Relaxed structures from a DFT study of Ir substituting for Al at the asymmetric 52.2° grain boundary (3 -4 0)/(2 -11 10) (Σ75) in CsCl-type IrAl

They can include metastable forms and reference structures, such as a clean host or a free molecule. Learned potentials proposed many of the starting structures, and made any amorphous part.

A form of the boundary (Al161Ir169), relaxed in r2SCAN:
330
Lattice="8.9808 0 0.0033 -2.9936 14.968 0.0036 -3.0758 -8.7166 33.8103" pbc="T T T"
Ir 4.49 0 0
Ir 4.491 14.966 0.004
Al -0.011 12.867 0.32
Al 2.985 12.864 0.322
Al 5.975 12.864 0.319
Ir -1.513 10.772 0.599
Ir 1.484 10.773 0.6
Ir 4.475 10.766 0.614
Al -0.008 8.679 0.898
Al 2.982 8.678 0.905
Al 5.976 8.675 0.906
Ir 1.501 6.585 1.183
Ir 4.49 6.583 1.202
Ir 7.487 6.582 1.19
Al 0.015 4.491 1.501
Al 3.009 4.493 1.504
Al 6.001 4.492 1.508
Ir 1.517 2.402 1.756
Ir 4.512 2.391 1.775
Ir 7.499 2.39 1.771
Al 0.006 0.288 2.073
Al 3.008 0.286 2.07
Al 6.001 0.283 2.081
Ir -1.509 13.164 2.387
Ir 1.494 13.167 2.393
Ir 4.483 13.16 2.405
Al -0.036 11.071 2.712
Al 2.977 11.073 2.731
Al 5.965 11.068 2.724
Ir -1.52 8.968 2.966
Ir 1.473 8.974 2.973
Ir 4.464 8.966 2.996
Al 0.003 6.869 3.294
Al 2.965 6.876 3.316
Al 5.994 6.871 3.321
Ir 1.517 4.787 3.573
Ir 4.51 4.791 3.594
Ir 7.505 4.773 3.576
Al 0.027 2.692 3.872
Al 3.051 2.693 3.872
Al 6.02 2.693 3.894
Ir 1.53 0.586 4.093
Ir 4.525 0.572 4.142
Ir 7.504 0.575 4.136
Al -0.021 13.435 4.533
Al -3.008 13.442 4.565
Al 2.992 13.441 4.589
Ir 1.439 11.359 4.746
Ir -1.548 11.355 4.768
Ir 4.461 11.365 4.805
Al -0.083 9.248 5.098
Al 2.942 9.284 5.13
Al 5.915 9.279 5.115
Ir -1.497 7.15 5.322
Ir 1.481 7.176 5.359
Ir 4.446 7.168 5.374
Al 6.044 5.047 5.781
Al 0.047 5.107 5.779
Al 3.044 5.076 5.783
Ir -1.426 2.971 5.921
Ir 1.578 2.972 5.868
Ir 4.568 2.983 5.95
Al 0.124 0.832 6.162
Al 3.073 0.831 6.181
Al 6.047 0.853 6.245
Ir 1.5 -1.273 6.554
Ir 4.476 -1.262 6.601
Ir 7.489 -1.215 6.65
Al 2.876 11.674 6.91
Al -0.096 11.691 7.002
Ir -1.621 9.573 7.084
Ir 1.327 9.621 7.064
Al -3.052 11.71 7.112
Ir 4.337 9.62 7.248
Al 5.968 7.353 7.297
Al 2.892 7.413 7.53
Ir 1.583 5.301 7.816
Ir -1.392 5.352 7.801
Ir 4.556 5.321 7.898
Al 0.214 3.182 7.961
Ir -1.274 1.12 8.114
Ir 1.676 1.1 8.108
Al 3.066 3.201 8.111
Ir 4.594 1.172 8.207
Al 6.176 3.227 8.3
Al 0.449 7.162 8.903
Al 5.627 -0.933 9.016
Al 1.484 -1.98 9.19
Ir -1.892 7.922 9.277
Al -0.357 9.922 9.266
Ir 1.08 12.048 9.341
Al 4.621 8.428 9.393
Ir 2.178 9.103 9.404
Ir -2.911 10.62 9.448
Al 3.606 11.257 9.532
Ir -1.034 -1.528 9.706
Ir 2.964 -0.135 10.097
Al 0.344 0.627 10.128
Ir -0.773 3.41 10.077
Al 3.393 4.881 10.244
Ir 6.664 1.197 10.426
Al 4.298 2.016 10.477
Ir 1.904 2.726 10.463
Al -1.47 5.882 10.61
Ir 5.75 4.031 10.776
Ir 1.002 5.346 10.863
Ir 5.031 6.737 11.112
Al 2.538 7.401 11.111
Ir 0.089 8.22 11.29
Al -2.465 8.93 11.41
Ir 4.026 9.621 11.528
Al 1.497 10.361 11.461
Ir -0.978 11.04 11.57
Al -3.493 11.762 11.62
Ir 5.955 -2.568 11.81
Al 3.487 -1.869 11.762
Ir 0.944 -1.157 11.976
Al -1.581 -0.492 12.046
Ir 4.878 0.203 12.318
Al 2.394 0.958 12.273
Ir -0.143 1.659 12.409
Al 6.364 2.359 12.572
Ir 3.858 3.067 12.715
Al 1.402 3.726 12.726
Ir -1.063 4.429 12.848
Al 5.446 5.121 12.986
Ir 2.972 5.821 13.066
Al 0.488 6.497 13.076
Ir -1.974 7.228 13.248
Al 4.493 7.891 13.313
Ir 2.005 8.632 13.451
Al -0.497 9.339 13.481
Ir -2.999 10.041 13.639
Al 3.462 10.741 13.706
Ir 3.955 -3.541 13.798
Al 1.464 -2.842 13.852
Ir -1.039 -2.153 13.997
Al 5.431 -1.462 14.091
Ir 2.91 -0.778 14.219
Al 0.435 -0.055 14.238
Ir -2.056 0.628 14.437
Al 4.413 1.328 14.49
Ir 1.916 2.026 14.626
Al -0.559 2.735 14.698
Ir 5.93 3.431 14.858
Al 3.435 4.139 14.945
Ir 0.96 4.833 15.036
Al -1.518 5.526 15.099
Ir 4.972 6.235 15.244
Al 2.474 6.928 15.301
Ir -0.005 7.627 15.42
Al -2.501 8.323 15.493
Ir 3.982 9.027 15.624
Al 1.471 9.719 15.702
Ir -1.023 10.421 15.806
Al -0.532 -3.846 15.901
Ir 5.94 -3.155 16.003
Al 3.439 -2.456 16.097
Ir 0.938 -1.763 16.196
Al -1.544 -1.069 16.285
Ir 4.931 -0.37 16.407
Al 2.443 0.323 16.488
Ir -0.043 1.026 16.592
Al -2.534 1.722 16.689
Ir 3.948 2.425 16.805
Al 1.462 3.131 16.907
Ir -1.025 3.837 17.003
Al 5.457 4.54 17.118
Ir 2.967 5.236 17.215
Al 0.481 5.939 17.32
Ir -2.008 6.632 17.401
Al 4.467 7.33 17.522
Ir 1.986 8.025 17.611
Al -0.516 8.718 17.711
Ir -3.016 9.417 17.804
Al 3.455 10.108 17.907
Ir 3.947 -4.159 18.002
Al 1.452 -3.457 18.105
Ir -1.059 -2.765 18.183
Al 5.424 -2.061 18.315
Ir 2.929 -1.365 18.387
Al 0.45 -0.666 18.507
Ir -2.048 0.027 18.563
Al 4.441 0.736 18.708
Ir 1.963 1.429 18.772
Al -0.511 2.123 18.862
Ir -3.006 2.831 18.949
Al 3.483 3.527 19.109
Ir 1.007 4.236 19.181
Al -1.489 4.934 19.317
Ir 4.979 5.634 19.37
Al 2.488 6.317 19.57
Ir 0.013 7.04 19.588
Al -2.508 7.724 19.717
Ir 3.963 8.415 19.811
Al 1.46 9.104 19.955
Ir -1.032 9.803 20.009
Al -0.539 -4.48 20.102
Ir 5.922 -3.78 20.169
Al 3.421 -3.077 20.326
Ir 0.919 -2.37 20.356
Al -1.57 -1.629 20.494
Ir 4.898 -0.967 20.559
Al 2.436 -0.235 20.732
Ir -0.049 0.441 20.742
Al -2.522 1.141 20.822
Ir 3.986 1.833 20.96
Al 1.521 2.536 21.082
Ir -0.934 3.195 21.092
Al -3.441 3.903 21.236
Ir 3.067 4.603 21.398
Al 0.53 5.304 21.534
Ir -1.954 6.059 21.489
Al 4.504 6.754 21.762
Ir 1.979 7.419 21.832
Al -0.563 8.131 22.045
Ir -3.032 8.83 21.997
Al 6.417 -5.5 22.188
Ir 3.901 -4.778 22.237
Al 1.427 -4.099 22.347
Ir -1.102 -3.36 22.28
Al 5.389 -2.668 22.398
Ir 2.835 -1.958 22.517
Al 0.386 -1.139 22.696
Ir -2.107 -0.475 22.695
Ir 1.922 0.915 22.944
Ir -2.827 2.231 23.031
Al 4.394 0.38 23.197
Ir 1.02 3.536 23.345
Al -1.375 4.245 23.331
Ir -3.74 5.065 23.381
Al -0.47 1.381 23.563
Ir 3.696 2.851 23.73
Al 2.58 5.635 23.679
Ir -0.04 6.397 23.71
Ir 3.957 7.79 24.101
Al -0.682 -4.995 24.275
Ir 5.835 -4.358 24.359
Ir 0.746 -2.841 24.404
Al -1.698 -2.167 24.415
Ir 1.844 -5.786 24.466
Al 3.281 -3.66 24.542
Ir 4.816 -1.66 24.531
Al 1.439 8.242 24.617
Al -2.704 7.195 24.791
Al 2.475 -0.901 24.904
Al -3.253 3.035 25.508
Ir -1.67 5.09 25.6
Al -0.142 3.061 25.696
Ir 4.198 5.142 25.694
Ir 1.248 5.161 25.7
Al 2.71 3.08 25.846
Ir -1.633 0.941 25.909
Ir 4.316 0.909 26.006
Ir 1.34 0.96 25.992
Al 0.032 -1.152 26.277
Al -3.045 -1.091 26.51
Ir -1.414 -3.358 26.559
Al 5.976 -5.448 26.695
Ir 1.596 -3.359 26.744
Ir 4.545 -3.311 26.723
Al 3.02 -5.43 26.805
Al 0.047 -5.412 26.897
Ir -4.566 7.477 27.157
Ir -1.553 7.524 27.206
Ir 1.424 7.534 27.254
Al -3.123 5.409 27.563
Al -0.15 5.431 27.626
Al 2.8 5.43 27.646
Ir -4.631 3.291 27.883
Ir -1.644 3.279 27.857
Ir 1.346 3.29 27.939
Al -3.12 1.215 28.026
Al -0.12 1.186 28.024
Al 2.877 1.155 28.028
Ir -1.523 -0.906 28.434
Ir 1.443 -0.914 28.448
Ir 4.421 -0.888 28.485
Al -2.991 -3.017 28.693
Al -0.018 -3.022 28.677
Al 3.007 -2.986 28.709
Ir -1.537 -5.104 29.002
Ir 4.471 -5.093 29.039
Ir 1.484 -5.097 29.062
Al -0.069 -7.179 29.218
Al 5.932 -7.18 29.242
Al 2.945 -7.173 29.275
Ir -4.581 5.687 29.671
Ir -1.602 5.69 29.666
Ir 1.393 5.676 29.714
Al -3.097 3.569 29.914
Al -0.127 3.569 29.936
Al 2.896 3.569 29.936
Ir -4.581 1.489 30.232
Ir -1.586 1.471 30.213
Ir 1.406 1.475 30.235
Al -3.071 -0.609 30.486
Al -0.042 -0.614 30.491
Al 2.92 -0.607 30.513
Ir -1.541 -2.705 30.811
Ir 1.451 -2.712 30.834
Ir 4.444 -2.706 30.841
Al -3.042 -4.806 31.084
Al -0.054 -4.811 31.076
Al 2.959 -4.809 31.095
Ir -1.56 -6.898 31.402
Ir 1.43 -6.905 31.414
Ir 4.433 -6.902 31.42
Al -3.077 5.979 31.727
Al -0.085 5.976 31.737
Al 2.917 5.973 31.734
Ir -4.575 3.872 32.036
Ir -1.588 3.871 32.032
Ir 1.406 3.86 32.051
Al -3.078 1.77 32.3
Al -0.085 1.769 32.304
Al 2.909 1.771 32.307
Ir -4.563 -0.32 32.617
Ir -1.567 -0.321 32.605
Ir 1.423 -0.323 32.624
Al -3.052 -2.413 32.901
Al -0.058 -2.416 32.902
Al 2.932 -2.417 32.91
Ir -1.551 -4.504 33.194
Ir 1.44 -4.511 33.208
Ir 4.436 -4.51 33.208
Al -3.052 -6.602 33.488
Al -0.061 -6.603 33.486
Al 2.935 -6.605 33.487
Ir -1.567 -8.704 33.804

A form of the boundary (Al159Ir167), relaxed in r2SCAN:
326
Lattice="8.9808 0 0.0042 -2.9936 14.968 0.004 -0.578 -5.7373 33.4614" pbc="T T T"
Ir 1.494 0.003 0.003
Ir 4.49 0 0
Al -0.012 12.872 0.316
Al 2.987 12.872 0.312
Al 5.975 12.873 0.315
Ir -1.509 10.768 0.595
Ir 1.485 10.767 0.595
Ir 4.475 10.77 0.59
Al -0.005 8.668 0.888
Al 2.983 8.668 0.883
Al 5.982 8.67 0.888
Ir 1.502 6.587 1.207
Ir 4.493 6.589 1.199
Ir 7.489 6.59 1.2
Al 0.017 4.502 1.51
Al 3.002 4.498 1.51
Al 6.003 4.499 1.505
Ir 1.508 2.393 1.781
Ir 4.502 2.388 1.761
Ir 7.504 2.394 1.765
Al -0.002 0.291 2.117
Al 2.99 0.29 2.109
Al 5.999 0.288 2.086
Ir -1.509 13.173 2.381
Ir 1.489 13.163 2.386
Ir 4.476 13.165 2.394
Al -0.011 11.067 2.695
Al 2.971 11.066 2.698
Al 5.957 11.07 2.685
Ir -1.503 8.96 2.965
Ir 1.488 8.953 2.979
Ir 4.462 8.964 2.959
Al 5.986 6.866 3.347
Al 0.008 6.875 3.374
Al 3.005 6.87 3.375
Ir 1.518 4.8 3.582
Ir 4.503 4.78 3.554
Ir 7.512 4.797 3.556
Al 6.019 2.684 3.839
Al 0.042 2.695 3.894
Al 3.022 2.686 3.877
Ir 4.519 0.571 4.134
Ir 1.498 0.588 4.182
Ir 7.476 0.591 4.169
Al -0.024 13.452 4.535
Al 2.991 13.463 4.563
Al 5.941 13.466 4.553
Ir 1.479 11.348 4.747
Ir -1.544 11.373 4.688
Ir 4.435 11.355 4.753
Al 5.926 9.235 4.997
Al 2.926 9.235 5.119
Al 0.021 9.257 5.103
Ir 4.513 7.148 5.414
Ir -1.489 7.173 5.409
Ir 1.497 7.156 5.461
Al 6.021 5.105 5.73
Ir 7.512 3.005 5.847
Al 0.053 5.088 5.807
Al 3.055 5.086 5.775
Ir 1.582 3.029 5.906
Ir 4.59 2.979 5.86
Al 3.165 0.851 6.228
Al -0.129 0.863 6.328
Al 5.957 0.821 6.515
Ir -1.528 13.731 6.565
Ir 1.468 13.7 6.572
Ir 4.445 13.735 6.645
Al -0.124 11.646 6.827
Ir -1.631 9.604 6.915
Al 5.932 11.69 6.879
Ir 4.464 9.483 7.029
Al 2.938 11.673 6.979
Ir 1.437 9.573 7.233
Al -0.038 7.333 7.688
Ir 7.454 5.219 7.77
Ir 4.578 5.255 7.801
Al 0.014 3.212 7.926
Ir 1.678 5.382 7.928
Ir 1.624 1.198 7.992
Al 3.346 3.031 8.04
Ir 6.126 2.652 8.128
Al 3.17 7.527 8.077
Ir 5.975 7.511 8.244
Al 2.863 -0.821 8.867
Al 5.808 9.928 9.066
Ir -1.718 12.115 9.089
Ir -0.661 9.2 9.217
Ir 3.237 10.618 9.218
Al 4.685 12.774 9.187
Al 0.815 11.265 9.251
Ir 5.219 -1.456 9.413
Al 6.682 0.655 9.488
Ir 0.157 -0.17 9.676
Ir 4.152 1.391 9.886
Al 1.665 2.139 10.141
Ir -0.839 2.722 10.168
Al 5.632 3.573 10.241
Al 0.609 4.866 10.169
Al 4.765 6.332 10.194
Ir 3.171 4.245 10.254
Ir 7.197 5.576 10.552
Ir 2.31 6.877 10.617
Al -0.146 7.508 10.762
Ir 6.302 8.274 10.925
Al 3.753 8.92 10.936
Ir 1.276 9.697 11.183
Al -1.249 10.472 11.195
Ir 5.237 11.104 11.256
Al 2.717 11.829 11.324
Al 0.726 -1.776 11.442
Ir 0.217 12.545 11.444
Ir 7.165 -1.08 11.637
Al 4.692 -0.347 11.635
Ir 2.192 0.324 11.865
Al -0.317 0.99 11.879
Ir 6.161 1.724 12.078
Al 3.682 2.457 12.094
Ir 1.188 3.178 12.305
Al -1.318 3.853 12.331
Ir 5.166 4.551 12.504
Al 2.701 5.256 12.522
Ir 0.225 5.913 12.711
Al 6.712 6.618 12.771
Ir 4.231 7.308 12.873
Al 1.749 7.983 12.916
Ir -0.761 8.715 13.11
Al 5.727 9.406 13.123
Ir 3.254 10.119 13.276
Al 0.735 10.822 13.319
Ir -1.776 11.524 13.456
Al 4.705 12.22 13.507
Ir 5.195 -2.056 13.646
Al 2.705 -1.358 13.717
Ir 0.201 -0.672 13.833
Al 6.688 0.028 13.896
Ir 4.187 0.727 14.039
Al 1.7 1.423 14.095
Ir -0.793 2.127 14.238
Al 5.687 2.825 14.308
Ir 3.194 3.526 14.454
Al 0.709 4.228 14.563
Ir 7.192 4.92 14.67
Al 4.701 5.627 14.755
Ir 2.223 6.327 14.862
Al -0.272 7.022 14.949
Ir 6.214 7.719 15.072
Al 3.726 8.419 15.126
Ir 1.235 9.117 15.253
Al -1.266 9.816 15.342
Ir 5.225 10.516 15.447
Al 2.719 11.211 15.527
Ir 0.217 11.908 15.638
Al 0.712 -2.357 15.733
Ir 7.193 -1.665 15.829
Al 4.696 -0.964 15.923
Ir 2.198 -0.271 16.031
Al -0.292 0.423 16.109
Ir 6.194 1.126 16.216
Al 3.701 1.819 16.315
Ir 1.209 2.516 16.425
Al -1.282 3.217 16.519
Ir 5.202 3.917 16.627
Al 2.712 4.621 16.732
Ir 0.223 5.326 16.837
Al 6.707 6.026 16.945
Ir 4.216 6.726 17.039
Al 1.724 7.424 17.149
Ir -0.769 8.117 17.248
Al 5.716 8.819 17.355
Ir 3.227 9.514 17.433
Al 0.729 10.207 17.541
Ir -1.768 10.908 17.634
Al 4.713 11.6 17.731
Ir 5.208 -2.665 17.826
Al 2.706 -1.968 17.937
Ir 0.2 -1.273 18.017
Al 6.691 -0.573 18.122
Ir 4.189 0.126 18.211
Al 1.699 0.824 18.338
Ir -0.789 1.524 18.392
Al 5.697 2.22 18.515
Ir 3.202 2.916 18.602
Al 0.724 3.616 18.709
Ir -1.767 4.323 18.793
Al 4.716 5.015 18.901
Ir 2.231 5.717 19.009
Al -0.262 6.418 19.155
Ir 6.217 7.116 19.226
Al 3.725 7.82 19.369
Ir 1.238 8.516 19.425
Al -1.263 9.215 19.567
Ir 5.223 9.915 19.631
Al 2.72 10.601 19.747
Ir 0.23 11.298 19.818
Al 0.72 -2.978 19.957
Ir 7.201 -2.281 20.008
Al 4.69 -1.579 20.145
Ir 2.171 -0.876 20.187
Al -0.302 -0.163 20.341
Ir 6.186 0.528 20.354
Al 3.676 1.26 20.548
Ir 1.193 1.935 20.591
Al -1.287 2.625 20.693
Ir 5.2 3.33 20.753
Al 2.724 3.987 20.942
Ir 0.259 4.692 20.96
Al 6.743 5.39 21.132
Ir 4.237 6.065 21.159
Al 1.742 6.786 21.369
Ir -0.737 7.519 21.386
Al 5.742 8.253 21.585
Ir 3.233 8.919 21.599
Al 0.733 9.59 21.829
Ir -1.74 10.322 21.827
Ir 5.208 -3.302 22.02
Al 4.699 11.019 22.022
Al 2.708 -2.586 22.14
Ir 0.188 -1.861 22.207
Al 6.674 -1.229 22.269
Ir 4.148 -0.454 22.281
Al 1.672 0.323 22.528
Ir -0.877 0.969 22.539
Al 5.571 1.734 22.702
Ir 3.114 2.366 22.847
Ir -1.772 3.667 22.912
Ir 2.253 4.998 23.21
Al -0.207 5.67 23.223
Al 0.66 2.911 23.27
Al 4.816 4.377 23.295
Ir 6.264 6.521 23.296
Al 3.759 7.104 23.323
Ir 1.273 7.852 23.578
Ir 5.268 9.413 23.787
Al -1.257 8.588 23.976
Ir 0.205 10.699 24.05
Al 4.61 -2.022 24.213
Ir 2.188 -1.375 24.246
Ir 6.086 0.043 24.247
Al 0.739 -3.531 24.277
Ir 7.143 -2.872 24.374
Al -0.383 -0.685 24.397
Al 2.562 10.064 24.597
Ir -0.55 1.732 25.22
Ir -0.702 6.591 25.336
Al 2.254 1.716 25.387
Al 2.079 6.212 25.424
Ir 3.747 3.861 25.536
Al 5.411 6.031 25.537
Ir 3.801 8.045 25.472
Ir -2.029 4.024 25.694
Ir 0.847 3.988 25.663
Al 5.463 1.91 25.776
Ir 3.987 -0.33 26.23
Ir 0.961 -0.24 26.435
Al 2.487 -2.43 26.484
Ir 7.055 -0.361 26.549
Al -0.507 -2.447 26.585
Al 5.549 -2.403 26.637
Ir 0.98 -4.492 26.819
Ir 3.957 -4.457 26.891
Ir 6.953 -4.488 26.899
Al -0.532 8.422 26.949
Al 5.554 8.379 27.136
Al 2.26 8.392 27.236
Ir -2.088 6.238 27.617
Ir 3.843 6.214 27.557
Ir 0.835 6.264 27.603
Al -0.596 4.138 27.733
Al 2.37 4.157 27.689
Al 5.372 4.155 27.657
Ir 3.928 2.087 28.003
Ir 0.912 2.095 28.05
Ir 6.913 2.07 28.055
Al 2.498 0.008 28.345
Al 5.404 -0.015 28.36
Al -0.501 0.008 28.467
Ir 0.99 -2.112 28.711
Ir 3.945 -2.105 28.716
Ir 6.969 -2.13 28.775
Al -0.517 -4.223 28.911
Al 2.434 -4.22 28.901
Al 5.449 -4.21 28.929
Ir -2.051 8.652 29.294
Ir 0.905 8.672 29.33
Ir 3.927 8.655 29.281
Al 5.382 6.548 29.57
Al -0.594 6.559 29.625
Al 2.402 6.557 29.587
Ir -2.087 4.446 29.908
Ir 3.907 4.443 29.881
Ir 0.922 4.463 29.91
Al -0.561 2.377 30.117
Al 2.419 2.373 30.089
Al 5.417 2.368 30.09
Ir 0.963 0.279 30.505
Ir 3.937 0.29 30.485
Ir 6.928 0.283 30.499
Al -0.532 -1.828 30.778
Al 2.454 -1.823 30.766
Al 5.435 -1.824 30.769
Ir 0.949 -3.922 31.069
Ir 3.936 -3.92 31.077
Ir 6.934 -3.931 31.083
Al 5.426 8.952 31.347
Al -0.574 8.955 31.378
Al 2.434 8.953 31.355
Ir -2.079 6.849 31.698
Ir 0.923 6.855 31.703
Ir 3.917 6.85 31.683
Al -0.578 4.743 31.958
Al 2.423 4.745 31.953
Al 5.408 4.741 31.954
Ir -2.064 2.653 32.264
Ir 0.932 2.654 32.265
Ir 3.923 2.656 32.257
Al -0.557 0.573 32.576
Al 2.441 0.575 32.581
Al 5.43 0.575 32.576
Ir 0.949 -1.528 32.874
Ir 3.94 -1.524 32.869
Ir 6.934 -1.525 32.869
Al -0.55 -3.63 33.149
Al 5.437 -3.63 33.148
Al 2.438 -3.629 33.151
Ir 6.924 -5.728 33.457
